Relaxed crystal structures

FeO(OH) (P213), relaxed in r2SCAN+U:
{"group": "P2_13", "cell": {"a": 5.023}, "sites": [["Fe", "4a", 0.0146, 0.0146, 0.0146], ["O", "4a", 0.3551, 0.3551, 0.3551], ["O", "4a", 0.6425, 0.6425, 0.6425], ["H", "4a", 0.4721, 0.4721, 0.4721]]}

FeO(OH) (Pca21), relaxed in r2SCAN+U:
{"group": "Pca2_1", "cell": {"a": 5.813, "b": 4.467, "c": 5.141}, "sites": [["Fe", "4a", 0.8883, 0.7195, 0.25], ["O", "4a", 0.1405, 0.9953, 0.4283], ["O", "4a", 0.3662, 0.5033, 0.581], ["H", "4a", 0.232, 0.8223, 0.4928]]}

FeO(OH) (P212121), relaxed in r2SCAN+U:
{"group": "P2_12_12_1", "cell": {"a": 4.977, "b": 4.422, "c": 6.008}, "sites": [["Fe", "4a", 0.2255, 0.9846, 0.8753], ["O", "4a", 0.5973, 0.2308, 0.8736], ["O", "4a", 0.8968, 0.7492, 0.8758], ["H", "4a", 0.7135, 0.0436, 0.8787]]}

FeO(OH) (P21/c), relaxed in r2SCAN+U:
{"group": "P2_1/c", "cell": {"a": 6.021, "b": 4.371, "c": 5.799, "beta": 121.46}, "sites": [["Fe", "2a", 0, 0, 0], ["Fe", "2b", 0.5, 0, 0], ["O", "4e", 0.1771, 0.2246, 0.3595], ["O", "4e", 0.6783, 0.241, 0.3504], ["H", "4e", 0.2432, 0.0291, 0.485]]}

FeO(OH) (Fdd2), relaxed in r2SCAN+U:
{"group": "Fdd2", "cell": {"a": 9.89, "b": 8.815, "c": 6.058}, "sites": [["Fe", "8a", 0, 0, 0.012], ["Fe", "8a", 0, 0, 0.484], ["O", "16b", 0.1782, 0.1178, -0.0028], ["O", "16b", 0.1726, 0.1213, 0.4951], ["H", "16b", 0.2397, 0.0254, -0.0035]]}

FeO(OH) (Pmn21), relaxed in r2SCAN+U:
{"group": "Pmn2_1", "cell": {"a": 3.016, "b": 9.896, "c": 4.43}, "sites": [["Fe", "2a", 0, 0.8675, 0.015], ["Fe", "2a", 0, 0.3829, 0.9628], ["O", "2a", 0, 0.0523, 0.2325], ["O", "2a", 0, 0.2018, 0.7519], ["O", "2a", 0, 0.6992, 0.7463], ["O", "2a", 0, 0.5468, 0.2224], ["H", "2a", 0, 0.1141, 0.0505], ["H", "2a", 0, 0.6353, 0.9243]]}

FeO(OH) (Cmc21), relaxed in r2SCAN+U:
{"group": "Cmc2_1", "cell": {"a": 3.089, "b": 12.492, "c": 3.875}, "sites": [["Fe", "4a", 0, 0.6768, 0.25], ["O", "4a", 0, 0.2898, 0.2503], ["O", "4a", 0, 0.0729, 0.2467], ["H", "4a", 0, 0.0197, 0.4372]]}
